Relaxed point defects in In4TeSe3 (R-3m)

Each is one defect in a periodic cell, named by the atoms that it adds and removes. Nearby atoms may have rearranged, and its site needn't be the most stable one. Unless it was free, the lattice is the bulk crystal's, which may come from another functional.

In in place of one Se atom (In25Se17Te6, charge +1), relaxed in r2SCAN+rVV10:
48
Lattice="0 4.7271 -8.6256 0 -9.4543 -8.6256 -12.2815 7.0907 0" pbc="T T T"
In -0.009 -4.845 -15.869
In -6.115 -1.197 -15.816
Se -12.236 4.736 -14.792
Se -10.219 1.123 -14.632
Se -6.139 1.146 -14.581
Te -4.004 -2.365 -14.345
In -11.738 6.786 -12.666
Te -4.036 2.318 -11.465
Te -12.209 2.545 -11.526
Se -4.142 -4.715 -11.278
Se -10.219 -1.228 -11.307
Se -8.124 2.396 -11.317
Se -6.135 -1.207 -11.237
Se -1.85 -1.228 -11.042
In -10.156 1.167 -10.197
In -2.044 -5.807 -10.094
In -8.448 4.776 -10.078
In -11.618 4.952 -10.052
In -8.196 -2.382 -10.016
In -4.077 -2.384 -9.999
In -6.166 1.16 -10
In -4.133 4.748 -10.011
In -2.038 1.138 -9.872
In -10.251 8.128 -9.794
In -10.166 1.149 -7.429
In -2.041 -5.874 -7.322
In -12.242 4.722 -7.333
In -8.057 4.708 -7.258
In -8.164 -2.434 -7.222
In -4.115 -2.368 -7.198
In -6.114 1.175 -7.2
In -4.046 4.684 -7.216
In -2.073 1.143 -7.096
In -10.182 8.12 -6.979
Se -1.978 -3.551 -6.055
Se -10.198 3.472 -6.106
Se -6.068 3.51 -5.952
Se -4.129 -0.038 -5.918
Se -2.027 3.525 -5.927
Se -8.077 7.013 -5.882
Te -8.24 -0.018 -5.738
Te -0.027 -0.122 -5.602
Te -8.273 4.576 -2.807
Se -6.229 1.153 -2.595
Se -2.092 1.251 -2.625
Se -12.238 4.681 -2.431
In -0.029 0.1 -1.406
In -6.101 3.485 -1.355

In in place of one Se atom (In25Se17Te6, charge +3), relaxed in r2SCAN+rVV10:
48
Lattice="0 4.7271 -8.6256 0 -9.4543 -8.6256 -12.2815 7.0907 0" pbc="T T T"
In -0.001 -4.799 -15.851
In -6.12 -1.17 -15.817
Se -12.192 4.795 -14.733
Se -10.227 1.132 -14.627
Se -6.166 1.18 -14.596
Te -4.051 -2.372 -14.325
In -10.543 5.818 -12.53
Te -0.02 -4.574 -11.576
Te -4.069 2.379 -11.519
Se -8.131 2.456 -11.355
Se -4.124 -4.714 -11.259
Se -10.234 -1.191 -11.333
Se -6.166 -1.186 -11.305
Se -2.021 -1.139 -11.216
In -10.191 1.213 -10.271
In -8.205 -2.32 -10.055
In -6.144 1.148 -10.069
In -2.091 -5.878 -10.04
In -4.131 -2.357 -10.019
In -2.048 1.202 -9.955
In -4.056 4.761 -10.015
In -0.144 -2.353 -9.857
In -10.308 8.396 -9.87
In -7.856 4.549 -9.801
In -10.215 1.184 -7.522
In -8.194 -2.473 -7.264
In -6.074 1.227 -7.262
In -2.065 -5.853 -7.241
In -4.143 -2.34 -7.223
In -2.109 1.197 -7.176
In -4.047 4.716 -7.225
In -10.223 8.165 -7.063
In -0.022 -2.381 -7.047
In -8.142 4.707 -7.001
Se -2.095 -3.547 -5.971
Se -4.138 0 -5.955
Se -10.249 3.403 -5.995
Se -6.063 3.514 -5.94
Se -2.035 3.548 -5.949
Se -8.146 7.078 -5.898
Te -8.258 0.018 -5.831
Te -0.055 -0.009 -5.623
Te -8.236 4.641 -2.853
Se -2.053 1.243 -2.655
Se -0.005 -2.351 -2.576
Se -6.157 1.185 -2.617
In -0.009 0.089 -1.402
In -6.108 3.528 -1.348

In in place of one Se atom (In25Se17Te6, charge -1), relaxed in r2SCAN+rVV10:
48
Lattice="0 4.7271 -8.6256 0 -9.4543 -8.6256 -12.2815 7.0907 0" pbc="T T T"
In -6.192 -1.188 -15.899
In -12.265 2.341 -15.754
Se -10.245 1.05 -14.608
Se -6.154 1.132 -14.574
Se -12.247 4.747 -14.557
Te -4.152 -2.369 -14.322
Te -0.088 -4.893 -11.543
Te -4.148 2.383 -11.424
In -10.165 5.866 -11.427
Se -2.219 -1.154 -11.27
Se -8.093 2.211 -11.259
Se -4.049 -4.705 -11.176
Se -10.226 -1.193 -11.183
Se -6.149 -1.151 -11.103
In -10.264 8.391 -10.44
In -0.068 -2.363 -10.265
In -8.057 4.68 -10.183
In -10.209 1.203 -10.059
In -2.014 1.179 -10.032
In -2.083 -5.933 -9.902
In -4.116 -2.368 -9.919
In -8.196 -2.269 -9.872
In -6.145 1.164 -9.865
In -4.044 4.753 -9.922
In -10.213 8.288 -7.568
In -0.059 -2.445 -7.429
In -8.099 4.666 -7.362
In -10.28 1.232 -7.278
In -2.064 1.167 -7.249
In -4.11 4.672 -7.155
In -2.04 -5.889 -7.119
In -8.226 -2.409 -7.093
In -4.082 -2.404 -7.14
In -6.11 1.201 -7.081
Se -8.258 7.079 -6.162
Se -10.241 3.585 -6.098
Se -2.059 3.498 -5.962
Se -2.011 -3.541 -5.916
Se -4.06 -0.022 -5.933
Se -6.135 3.54 -5.876
Te -12.202 7.057 -5.914
Te -8.288 0.042 -5.636
Te -8.034 4.979 -2.948
Se -0.143 -2.16 -2.682
Se -5.942 1.209 -2.646
Se -2.037 1.196 -2.53
In -6.136 3.547 -1.432
In -0.001 0.067 -1.29

In in place of one Se atom (In25Se17Te6, charge -3), relaxed in r2SCAN+rVV10:
48
Lattice="0 4.7271 -8.6256 0 -9.4543 -8.6256 -12.2815 7.0907 0" pbc="T T T"
In -6.196 -1.227 -15.839
In -12.246 2.305 -15.812
Se -12.271 4.72 -14.656
Se -6.162 1.131 -14.584
Se -10.229 1.204 -14.493
Te -4.11 -2.411 -14.312
In -10.355 6.05 -12.285
Te -0.072 -4.72 -11.461
Te -4.097 2.432 -11.449
Se -4.097 -4.681 -11.161
Se -10.243 -1.176 -11.222
Se -2.112 -1.178 -11.178
Se -8.157 2.357 -11.218
Se -6.149 -1.142 -11.116
In -8.572 5.001 -10.23
In -10.218 1.219 -10.091
In -11.952 5.017 -10.126
In -10.254 7.921 -10.134
In -8.219 -2.353 -9.986
In -6.172 1.243 -9.968
In -1.996 1.183 -10.026
In -2.071 -5.847 -9.925
In -4.085 -2.329 -9.923
In -4.123 4.796 -9.925
In -8.106 4.669 -7.379
In -0.099 -2.535 -7.339
In -10.235 1.19 -7.318
In -10.151 8.344 -7.331
In -2.069 -5.862 -7.152
In -8.219 -2.483 -7.218
In -1.998 1.135 -7.238
In -6.029 1.218 -7.204
In -4.105 4.636 -7.157
In -4.071 -2.42 -7.137
Se -4.042 -0.022 -5.964
Se -10.226 3.481 -6.027
Se -2.027 3.486 -5.972
Se -8.189 7.056 -5.988
Se -6.077 3.478 -5.867
Se -2.116 -3.601 -5.798
Te -8.137 -0.04 -5.81
Te -12.217 7.019 -5.801
Te -8.155 4.803 -2.881
Se -6.069 1.218 -2.576
Se -12.279 4.79 -2.576
Se -2.057 1.23 -2.48
In -6.158 3.546 -1.38
In -12.273 7.089 -1.346

In in place of one Se atom (In25Se17Te6, charge +2, atomic moments summing to 0.6 μB), relaxed in r2SCAN+rVV10:
48
Lattice="0 4.7271 -8.6256 0 -9.4543 -8.6256 -12.2815 7.0907 0" pbc="T T T"
In -6.101 -1.191 -15.824
In -12.265 2.229 -15.847
Se -12.24 4.751 -14.823
Se -10.218 1.122 -14.584
Se -6.154 1.139 -14.574
Te -4.006 -2.368 -14.349
In -11.984 6.85 -12.746
Te -4.057 2.344 -11.496
Te -12.174 2.651 -11.491
Se -4.146 -4.709 -11.296
Se -10.206 -1.189 -11.306
Se -8.072 2.388 -11.325
Se -6.173 -1.28 -11.228
Se -2.042 -1.159 -11.109
In -10.146 1.204 -10.186
In -2.033 -5.79 -10.137
In -8.252 -2.451 -10.011
In -4.138 -2.426 -9.954
In -6.112 1.078 -10.015
In -3.986 4.759 -10.019
In -11.975 5.112 -10.013
In -2.078 1.204 -9.877
In -7.808 4.553 -9.882
In -10.397 7.855 -9.921
In -2.058 -5.897 -7.36
In -10.143 1.136 -7.424
In -12.279 4.761 -7.252
In -8.189 -2.438 -7.213
In -6.099 1.144 -7.213
In -4.014 4.692 -7.219
In -4.116 -2.376 -7.145
In -2.069 1.163 -7.097
In -8.076 4.755 -7.082
In -10.217 8.193 -7.112
Se -10.216 3.486 -6.132
Se -1.962 -3.606 -6.014
Se -6.048 3.497 -5.973
Se -4.109 -0.036 -5.908
Se -2.018 3.536 -5.911
Se -8.126 7.083 -5.909
Te -8.222 -0.01 -5.733
Te -0.008 -0.067 -5.606
Te -8.346 4.49 -2.781
Se -6.062 1.178 -2.653
Se -1.999 1.264 -2.66
Se -12.273 4.697 -2.467
In -6.106 3.504 -1.363
In -12.256 7.181 -1.392

In in place of one Se atom (In25Se17Te6, charge -2, atomic moments summing to 0.6 μB), relaxed in r2SCAN+rVV10:
48
Lattice="0 4.7271 -8.6256 0 -9.4543 -8.6256 -12.2815 7.0907 0" pbc="T T T"
In -6.174 -1.23 -15.836
In -12.246 2.332 -15.794
Se -6.154 1.129 -14.598
Se -12.233 4.746 -14.623
Se -10.22 1.174 -14.533
Te -4.082 -2.405 -14.32
In -10.279 6.149 -12.323
Te -4.111 2.417 -11.459
Te -0.006 -4.569 -11.421
Se -10.244 -1.193 -11.253
Se -8.139 2.282 -11.292
Se -4.11 -4.694 -11.172
Se -6.135 -1.204 -11.154
Se -2.056 -1.16 -11.164
In -8.536 4.845 -10.287
In -10.202 1.192 -10.118
In -8.222 -2.399 -10.029
In -6.17 1.187 -9.989
In -2.049 1.193 -9.984
In -4.114 4.804 -9.955
In -11.926 5.129 -10.009
In -10.505 7.968 -10.02
In -2.043 -5.796 -9.941
In -4.054 -2.342 -9.933
In -8.078 4.657 -7.431
In -8.203 -2.498 -7.253
In -0.09 -2.468 -7.264
In -10.227 1.185 -7.348
In -2.033 -5.861 -7.155
In -2.007 1.149 -7.191
In -6.03 1.214 -7.219
In -4.078 4.648 -7.178
In -10.201 8.272 -7.236
In -4.065 -2.412 -7.141
Se -10.196 3.498 -6.082
Se -4.061 -0.022 -5.953
Se -2.017 3.512 -5.95
Se -8.179 7.015 -6.014
Se -6.076 3.493 -5.908
Se -2.089 -3.59 -5.814
Te -8.143 -0.056 -5.838
Te -12.261 7.035 -5.689
Te -8.281 4.644 -2.806
Se -0.077 -2.254 -2.564
Se -6.091 1.191 -2.604
Se -2.05 1.286 -2.507
In -6.152 3.504 -1.373
In -0.008 0.059 -1.332

Te in place of one In atom (In23Se18Te7, charge +1), relaxed in r2SCAN+rVV10:
48
Lattice="0 4.7271 -8.6256 0 -9.4543 -8.6256 -12.2815 7.0907 0" pbc="T T T"
In -0.099 -4.979 -15.89
In -6.149 -1.122 -15.888
Se -0.295 -2.725 -14.568
Se -10.239 1.141 -14.628
Se -6.12 1.201 -14.604
Te -4.171 -2.384 -14.34
Te -4.07 2.388 -11.543
Te -12.23 2.328 -11.355
Se -4.065 -4.722 -11.281
Se -6.123 -1.183 -11.26
Se -2.036 -1.175 -11.307
Se -10.231 5.93 -11.33
Se -10.238 -1.139 -11.072
Se -8.216 2.356 -11.115
In -6.099 1.16 -10.057
In -8.142 4.831 -10.096
In -10.251 8.267 -10.056
In -2.112 -5.957 -9.993
In -8.135 -2.363 -10.029
In -4.056 -2.367 -10.036
In -2.014 1.158 -10.047
In -12.272 4.823 -10.045
In -4.082 4.775 -10.035
In -10.19 1.173 -9.827
In -8.196 -2.502 -7.271
In -0.005 -2.308 -7.275
In -2.108 1.137 -7.255
In -6.035 1.235 -7.297
In -8.021 4.901 -7.335
In -10.208 8.262 -7.267
In -2.103 -5.968 -7.22
In -4.058 -2.401 -7.241
In -4.079 4.698 -7.246
Te -10.447 1.275 -6.786
Se -1.971 -3.592 -6.031
Se -4.121 -0.051 -5.989
Se -2.152 3.423 -5.959
Se -6.138 3.547 -6.031
Se -10.081 3.913 -6.04
Se -8.158 7.181 -5.996
Te -8.14 -0.028 -5.786
Te -0.002 0.033 -5.732
Te -8.176 4.74 -2.924
Se -6.083 1.221 -2.709
Se -2.037 1.185 -2.654
Se -12.278 4.697 -2.685
In -0.058 -0.069 -1.401
In -6.098 3.557 -1.428

Te in place of one In atom (In23Se18Te7, charge +3), loosely relaxed in r2SCAN+rVV10:
48
Lattice="0 4.7271 -8.6256 0 -9.4543 -8.6256 -12.2815 7.0907 0" pbc="T T T"
In -0.08 -4.773 -15.856
In -6.159 -1.201 -15.804
Se -10.23 1.144 -14.645
Se -6.177 1.164 -14.551
Se -12.208 4.805 -14.544
Te -4.057 -2.378 -14.287
In -10.203 1.23 -11.845
Te -0.282 -4.495 -11.654
Te -4.091 2.387 -11.456
Se -8.015 2.542 -11.462
Se -10.25 -1.284 -11.295
Se -6.132 -1.161 -11.272
Se -4.145 -4.71 -11.191
Se -2.054 -1.138 -11.18
Se -10.28 5.986 -11.213
In -6.186 1.159 -10.051
In -2.112 -5.919 -10.007
In -8.141 -2.28 -10.026
In -4.1 -2.342 -9.971
In -12.273 4.83 -9.958
In -8.254 4.792 -10.019
In -4.154 4.776 -9.976
In -2.056 1.192 -9.931
In -10.282 8.333 -9.949
In -6.096 1.245 -7.258
In -2.104 -5.83 -7.221
In -8.127 -2.425 -7.246
In -4.136 -2.358 -7.181
In -0.117 -2.409 -7.195
In -2.112 1.144 -7.159
Te -10.286 1.216 -7.209
In -8.104 4.697 -7.233
In -4.114 4.707 -7.195
In -10.226 8.12 -7.177
Se -2.071 3.525 -5.953
Se -2.094 -3.554 -5.906
Se -4.19 -0.002 -5.927
Se -10.27 3.434 -5.919
Se -6.143 3.517 -5.926
Se -8.182 7.008 -5.933
Te -8.277 0.029 -5.666
Te -0.03 -0.072 -5.648
Te -8.221 4.762 -2.833
Se -6.186 1.21 -2.6
Se -2.119 1.224 -2.625
Se -0.036 -2.327 -2.538
In -0.098 0.067 -1.405
In -6.159 3.546 -1.338

Te in place of one In atom (In23Se18Te7, charge -1), relaxed in r2SCAN+rVV10:
48
Lattice="0 4.7271 -8.6256 0 -9.4543 -8.6256 -12.2815 7.0907 0" pbc="T T T"
In -6.177 -1.197 -15.88
Te -11.694 2.699 -15.797
Se -0.15 -1.994 -14.8
Se -6.076 1.139 -14.659
Te -4.072 -2.363 -14.437
Se -9.85 0.801 -14.404
Te -12.271 2.413 -11.647
Te -4.069 2.37 -11.46
Se -4.19 -4.653 -11.366
Se -10.196 -1.174 -11.296
Se -6.191 -1.157 -11.277
Se -8.15 2.391 -11.323
Se -10.248 5.942 -11.279
Se -2.041 -1.096 -11.216
In -2.131 -5.835 -10.215
In -4.121 -2.323 -10.076
In -0.003 -2.339 -10.059
In -10.197 1.203 -10.127
In -8.181 4.746 -10.081
In -8.2 -2.34 -9.988
In -6.175 1.177 -10.016
In -4.084 4.722 -9.884
In -10.239 8.242 -9.945
In -2.062 1.197 -9.841
In -2.221 -5.759 -7.45
In -4.127 -2.37 -7.3
In -0.018 -2.42 -7.282
In -10.242 1.254 -7.347
In -8.172 4.656 -7.307
In -8.231 -2.485 -7.207
In -6.156 1.14 -7.228
In -10.155 8.128 -7.18
In -2.144 1.241 -7.059
In -4.03 4.563 -7.102
Se -2.086 -3.523 -6.061
Se -10.234 3.57 -6.052
Se -4.189 -0.101 -5.986
Se -6.222 3.476 -6.015
Se -8.103 6.942 -6.013
Te -8.274 -0.037 -5.783
Te -0.015 -0.08 -5.734
Se -2.378 3.322 -5.622
Te -8.234 4.725 -2.885
Se -6.072 1.178 -2.599
Se -2.055 1.156 -2.551
Se -0.014 -2.321 -2.428
In -6.134 3.553 -1.413
In -12.229 7.201 -1.319

Te in place of one In atom (In23Se18Te7, charge -3), loosely relaxed in r2SCAN+rVV10:
48
Lattice="0 4.7271 -8.6256 0 -9.4543 -8.6256 -12.2815 7.0907 0" pbc="T T T"
Te -0.004 -4.107 -16.436
In -6.119 -1.209 -15.876
Se -6.119 1.15 -14.706
Te -4.06 -2.417 -14.402
Se -9.922 0.966 -14.276
Se 0.001 -1.639 -13.971
Te -0.001 -4.71 -11.557
Te -4.08 2.367 -11.496
Se -10.119 -1.112 -11.431
Se -6.195 -1.179 -11.251
Se -4.086 -4.705 -11.245
Se -2.06 -1.123 -11.172
Se -8.195 2.387 -11.248
Se -10.221 5.963 -11.168
In -2.037 -5.927 -9.982
In -0.001 -2.357 -9.998
In -8.262 -2.321 -9.979
In -4.132 -2.338 -10.024
In -10.244 1.162 -9.988
In -6.182 1.182 -10.028
In -8.143 4.753 -10.027
In -4.023 4.771 -9.973
In -2.012 1.228 -9.921
In -10.268 8.318 -9.922
In -4.092 -2.407 -7.277
In -8.189 4.682 -7.279
In -1.783 -6.224 -7.203
In -8.335 -2.505 -7.187
In -0.002 -2.517 -7.223
In -10.503 0.869 -7.207
In -6.165 1.153 -7.249
In -3.954 4.587 -7.18
In -2.095 1.295 -7.13
In -10.188 8.38 -7.131
Se -2.109 -3.61 -6.115
Se -4.144 -0.067 -6.067
Se -10.173 3.482 -6.117
Se -6.167 3.51 -6.075
Se -8.138 7.024 -6.069
Te -8.225 -0.055 -5.781
Te -0.002 -0.078 -5.809
Se -2.358 3.335 -5.648
Te -8.201 4.728 -2.872
Se -2.167 1.254 -2.798
Se 0.001 -2.438 -2.689
Se -6.083 1.186 -2.631
In 0 0.077 -1.786
In -6.1 3.543 -1.402

Te in place of one In atom (In23Se18Te7, charge -5), loosely relaxed in r2SCAN+rVV10:
48
Lattice="0 4.7271 -8.6256 0 -9.4543 -8.6256 -12.2815 7.0907 0" pbc="T T T"
In -6.198 -1.204 -15.861
Se -6.104 1.176 -14.73
Te -4.126 -2.421 -14.42
Se -0.005 -2.129 -14.371
Se -9.743 0.826 -14.082
Se -2.336 -1.158 -11.487
Te -4.087 2.419 -11.484
Se -9.924 5.925 -11.54
Te -0.001 -4.5 -11.397
Se -10.191 -1.098 -11.322
Se -4.082 -4.766 -11.193
Se -8.204 2.322 -11.195
Se -6.265 -1.221 -11.125
In -1.946 1.064 -10.053
In -8.18 4.726 -10.052
In -10.35 8.114 -10.051
In -4.107 -2.369 -10.035
In -6.142 1.179 -10
In -12.263 5.384 -10.014
In -1.974 -5.856 -9.924
In -8.358 -2.361 -9.884
In -10.311 1.225 -9.929
In -3.927 4.739 -9.885
Te -12.23 11.169 -7.948
In -0.014 -2.87 -7.36
In -4.062 -2.377 -7.276
In -1.893 1.461 -7.269
In -8.226 4.713 -7.29
In -10.375 8.54 -7.268
In -6.086 1.149 -7.242
In -1.931 -5.878 -7.113
In -8.393 -2.538 -7.117
In -10.357 1.201 -7.116
In -3.899 4.555 -7.12
Se -4.038 -0.029 -6.143
Se -6.183 3.534 -6.119
Se -8.239 7.052 -6.138
Te -0.001 -0.168 -5.953
Se -2.234 -3.556 -5.855
Se -10.061 3.535 -5.877
Te -8.159 -0.059 -5.792
Se -2.522 3.211 -5.469
Se 0.001 -2.612 -2.965
Te -8.207 4.773 -2.852
Se -2.091 1.273 -2.691
Se -6.013 1.15 -2.499
In -0.001 -0.168 -1.919
In -6.145 3.548 -1.369

Te in place of one In atom (In23Se18Te7, charge +2, atomic moments summing to 0.6 μB), loosely relaxed in r2SCAN+rVV10:
48
Lattice="0 4.7271 -8.6256 0 -9.4543 -8.6256 -12.2815 7.0907 0" pbc="T T T"
In -0.137 -4.721 -15.772
In -6.188 -1.169 -15.815
Se -10.258 1.151 -14.592
Se -6.184 1.192 -14.557
Se -0.033 -2.416 -14.526
Te -4.165 -2.388 -14.263
In -10.168 1.232 -11.77
Te -0.304 -4.563 -11.564
Te -4.099 2.39 -11.485
Se -7.989 2.563 -11.461
Se -4.099 -4.729 -11.189
Se -10.264 -1.278 -11.208
Se -6.137 -1.156 -11.233
Se -2.048 -1.16 -11.226
Se -10.27 5.981 -11.211
In -4.074 -2.356 -9.978
In -8.141 -2.318 -10.012
In -6.173 1.18 -10.021
In -2.053 1.177 -9.973
In -12.278 4.837 -9.958
In -8.226 4.824 -10
In -4.16 4.777 -9.984
In -10.285 8.341 -9.97
In -2.137 -5.973 -9.886
Te -10.017 1.422 -7.579
In -8.177 -2.434 -7.229
In -4.118 -2.379 -7.182
In -0.113 -2.407 -7.19
In -2.12 1.143 -7.187
In -6.095 1.219 -7.225
In -4.12 4.706 -7.188
In -8.097 4.768 -7.208
In -10.247 8.169 -7.18
In -2.061 -5.957 -7.101
Se -10.215 3.472 -6.051
Se -2.081 -3.587 -5.917
Se -4.155 -0.023 -5.93
Se -6.151 3.519 -5.933
Se -2.122 3.479 -5.933
Se -8.201 7.082 -5.917
Te -8.361 0.08 -5.803
Te -0.035 -0.054 -5.648
Te -8.215 4.755 -2.872
Se -0.034 -2.334 -2.585
Se -6.173 1.221 -2.637
Se -2.101 1.206 -2.594
In -6.14 3.553 -1.359
In -0.116 0.007 -1.328

Te in place of one In atom (In23Se18Te7, charge -2, atomic moments summing to 0.6 μB), loosely relaxed in r2SCAN+rVV10:
48
Lattice="0 4.7271 -8.6256 0 -9.4543 -8.6256 -12.2815 7.0907 0" pbc="T T T"
Te -11.712 2.365 -16.281
In -6.204 -1.157 -15.85
Se -6.097 1.209 -14.716
Se -0.081 -2.208 -14.517
Te -4.12 -2.357 -14.402
Se -9.64 0.834 -14.082
Te -12.28 2.386 -11.571
Te -4.093 2.382 -11.485
Se -10.139 -1.152 -11.401
Se -4.122 -4.7 -11.256
Se -6.17 -1.166 -11.267
Se -2.043 -1.098 -11.239
Se -8.198 2.386 -11.244
Se -10.244 5.999 -11.201
In -4.096 -2.319 -10.055
In -0.009 -2.323 -10.053
In -2.071 -5.888 -10.044
In -8.213 -2.333 -9.986
In -10.234 1.135 -10.049
In -6.177 1.174 -10.019
In -8.189 4.758 -10.039
In -2.021 1.23 -9.924
In -4.082 4.75 -9.923
In -10.281 8.351 -9.903
In -2.026 -5.905 -7.251
In -4.089 -2.38 -7.29
In -0.006 -2.396 -7.275
In -10.362 1.103 -7.256
In -8.213 4.668 -7.279
In -8.411 -2.458 -7.204
In -6.154 1.148 -7.235
In -2.115 1.331 -7.129
In -4.047 4.614 -7.131
In -10.198 8.407 -7.097
Se -2.05 -3.534 -6.053
Se -10.261 3.517 -6.071
Se -8.171 6.979 -6.051
Se -4.134 -0.058 -6.042
Se -6.219 3.497 -6.033
Te -8.245 -0.023 -5.768
Te -0.029 -0.02 -5.775
Se -2.363 3.399 -5.672
Te -8.224 4.729 -2.882
Se -0.012 -2.415 -2.672
Se -2.144 1.224 -2.676
Se -6.103 1.19 -2.601
In -12.27 7.151 -1.669
In -6.14 3.552 -1.381

Se in place of one In atom (In23Se19Te6, charge +1), loosely relaxed in r2SCAN+rVV10:
48
Lattice="0 4.7271 -8.6256 0 -9.4543 -8.6256 -12.2815 7.0907 0" pbc="T T T"
In -0.077 -4.952 -15.915
In -6.155 -1.15 -15.888
Se -0.153 -2.603 -14.701
Se -10.245 1.145 -14.632
Se -6.133 1.185 -14.608
Te -4.133 -2.385 -14.348
Te -4.078 2.372 -11.542
Se -4.102 -4.726 -11.305
Se -6.132 -1.185 -11.267
Se -2.044 -1.186 -11.298
Te -12.23 2.331 -11.333
Se -10.242 5.912 -11.313
Se -10.244 -1.138 -11.052
Se -8.241 2.34 -11.075
In -8.163 4.821 -10.062
In -10.262 8.255 -10.056
In -2.147 -5.953 -10.024
In -8.137 -2.381 -10.034
In -4.073 -2.376 -10.042
In -0.002 -2.264 -10.017
In -2.02 1.15 -10.038
In -6.105 1.151 -10.046
In -4.101 4.764 -10.043
In -10.212 1.16 -9.786
In -2.099 -5.937 -7.259
In -8.198 -2.504 -7.276
In -6.047 1.223 -7.287
In -12.279 4.739 -7.251
In -4.082 4.693 -7.252
In -8.065 4.844 -7.298
In -10.207 8.26 -7.266
In -4.075 -2.399 -7.244
In -2.091 1.137 -7.236
Se -10.38 1.209 -6.918
Se -10.116 3.72 -6.07
Se -2.002 -3.589 -6.028
Se -4.123 -0.048 -5.984
Se -6.129 3.535 -6.023
Se -2.122 3.455 -5.964
Se -8.172 7.147 -5.992
Te -8.231 0.004 -5.85
Te -12.261 7.094 -5.722
Te -8.204 4.729 -2.941
Se -0.006 -2.411 -2.696
Se -6.115 1.198 -2.71
Se -2.062 1.18 -2.668
In -0.076 -0.081 -1.427
In -6.125 3.542 -1.439

Se in place of one In atom (In23Se19Te6, charge -1), loosely relaxed in r2SCAN+rVV10:
48
Lattice="0 4.7271 -8.6256 0 -9.4543 -8.6256 -12.2815 7.0907 0" pbc="T T T"
Se -11.753 2.739 -16.104
In -6.183 -1.197 -15.863
Se -0.07 -2.285 -15.02
Se -6.104 1.141 -14.656
Te -4.063 -2.372 -14.431
Se -9.888 0.873 -14.26
Te -12.273 2.443 -11.665
Te -4.057 2.37 -11.463
Se -4.205 -4.64 -11.369
Se -10.169 -1.159 -11.324
Se -8.12 2.428 -11.337
Se -6.191 -1.169 -11.227
Se -2.037 -1.085 -11.206
Se -10.252 5.985 -11.214
In -2.134 -5.816 -10.251
In -10.177 1.231 -10.188
In -8.181 4.757 -10.053
In -4.104 -2.326 -10.047
In -0.008 -2.332 -10.043
In -6.166 1.189 -10.015
In -8.216 -2.349 -9.947
In -4.106 4.724 -9.886
In -2.068 1.204 -9.816
In -10.227 8.279 -9.843
In -2.209 -5.84 -7.486
In -10.194 1.265 -7.411
In -4.107 -2.421 -7.265
In -0.013 -2.423 -7.271
In -8.175 4.654 -7.274
In -8.326 -2.517 -7.163
In -6.147 1.119 -7.226
In -4.038 4.555 -7.101
In -10.161 8.236 -7.062
In -2.14 1.237 -7.034
Se -2.038 -3.624 -6.061
Se -4.178 -0.125 -5.973
Se -10.25 3.522 -6.042
Se -6.213 3.455 -5.999
Se -8.106 6.942 -5.985
Te -8.293 -0.033 -5.799
Te -0.025 -0.101 -5.706
Se -2.288 3.381 -5.683
Te -8.251 4.726 -2.86
Se -6.087 1.19 -2.596
Se -2.109 1.181 -2.602
Se -0.004 -2.288 -2.355
In -6.14 3.56 -1.401
In -12.257 7.298 -1.415

Se in place of one In atom (In23Se19Te6, charge -3), loosely relaxed in r2SCAN+rVV10:
48
Lattice="0 4.7271 -8.6256 0 -9.4543 -8.6256 -12.2815 7.0907 0" pbc="T T T"
In -6.11 -1.229 -15.879
Se -6.128 1.128 -14.699
Te -4.048 -2.444 -14.42
Se -10.067 1.037 -14.395
Se -12.279 5.435 -13.976
Te -0.001 -4.71 -11.557
Te -4.07 2.357 -11.502
Se -10.127 -1.12 -11.402
Se -6.189 -1.178 -11.261
Se -8.186 2.399 -11.256
Se -4.092 -4.697 -11.249
Se -2.059 -1.125 -11.18
Se -10.224 5.963 -11.177
In -2.049 -5.914 -9.984
In -0.002 -2.356 -9.999
In -8.243 -2.329 -9.987
In -4.131 -2.332 -10.018
In -10.228 1.178 -9.996
In -6.179 1.182 -10.037
In -8.146 4.761 -10.02
In -4.038 4.763 -9.985
In -2.034 1.205 -9.894
In -10.244 8.292 -9.887
Se -0.001 -8.585 -7.895
In -4.094 -2.41 -7.262
In -6.175 1.137 -7.256
In -8.194 4.681 -7.264
In -1.758 -6.272 -7.222
In -8.321 -2.528 -7.198
In -0.002 -2.532 -7.223
In -10.531 0.801 -7.237
In -3.965 4.562 -7.199
In -2.103 1.255 -7.107
In -10.181 8.342 -7.102
Se -2.111 -3.634 -6.125
Se -10.174 3.451 -6.134
Se -6.16 3.492 -6.075
Se -4.167 -0.072 -6.035
Se -8.118 7.02 -6.031
Te -8.236 -0.077 -5.797
Te -0.004 -0.107 -5.786
Se -2.219 3.401 -5.768
Te -8.211 4.717 -2.874
Se -2.153 1.246 -2.77
Se -6.089 1.188 -2.637
Se -12.278 4.724 -2.549
In -12.278 7.244 -1.661
In -6.102 3.544 -1.407

Se in place of one In atom (In23Se19Te6, charge -5), relaxed in r2SCAN+rVV10:
48
Lattice="0 4.7271 -8.6256 0 -9.4543 -8.6256 -12.2815 7.0907 0" pbc="T T T"
In -0.593 -4.442 -15.78
In -6.148 -1.078 -15.84
Se -6.384 1.294 -14.865
Se -10.467 1.368 -14.783
Te -4.191 -2.381 -14.306
Se -0.215 -2.443 -13.984
Se -9.929 -1.159 -11.981
Te -0.101 -4.699 -11.536
Te -4.093 2.374 -11.415
Se -5.996 -1.176 -11.204
Se -8.023 2.379 -11.249
Se -10.152 5.877 -11.172
Se -3.893 -4.806 -11.067
Se -1.986 -1.167 -11.112
In -10.163 0.986 -10.605
In -8.288 -2.193 -10.176
In -10.299 8.347 -10.115
In -1.908 1.252 -10.011
In -8.076 4.727 -9.963
In -4.004 -2.412 -9.93
In -6.131 1.119 -9.876
In -12.204 4.704 -9.939
In -3.867 4.762 -9.896
In -1.762 -6.104 -9.706
Se -10.888 0.36 -8.278
In -9.084 -1.592 -7.576
In -10.268 8.5 -7.337
In -4.196 -2.428 -7.182
In -2.085 1.26 -7.23
In -12.166 4.564 -7.164
In -8.292 4.664 -7.202
In -6.245 1.122 -7.091
In -4.018 4.642 -7.117
In -1.84 -5.992 -6.914
Se -8.249 7.146 -6.203
Se -4.066 -0.029 -6.052
Se -2.073 -3.497 -5.973
Se -10.182 3.429 -6.006
Se -6.184 3.557 -6.013
Te -12.257 7.093 -5.875
Se -2.33 3.294 -5.634
Te -8.092 -0.055 -5.508
Se -0.014 -2.581 -2.913
Te -8.075 4.74 -2.856
Se -1.812 1.113 -2.476
Se -5.974 1.178 -2.522
In -6 3.546 -1.332
In -11.713 6.952 -1.266
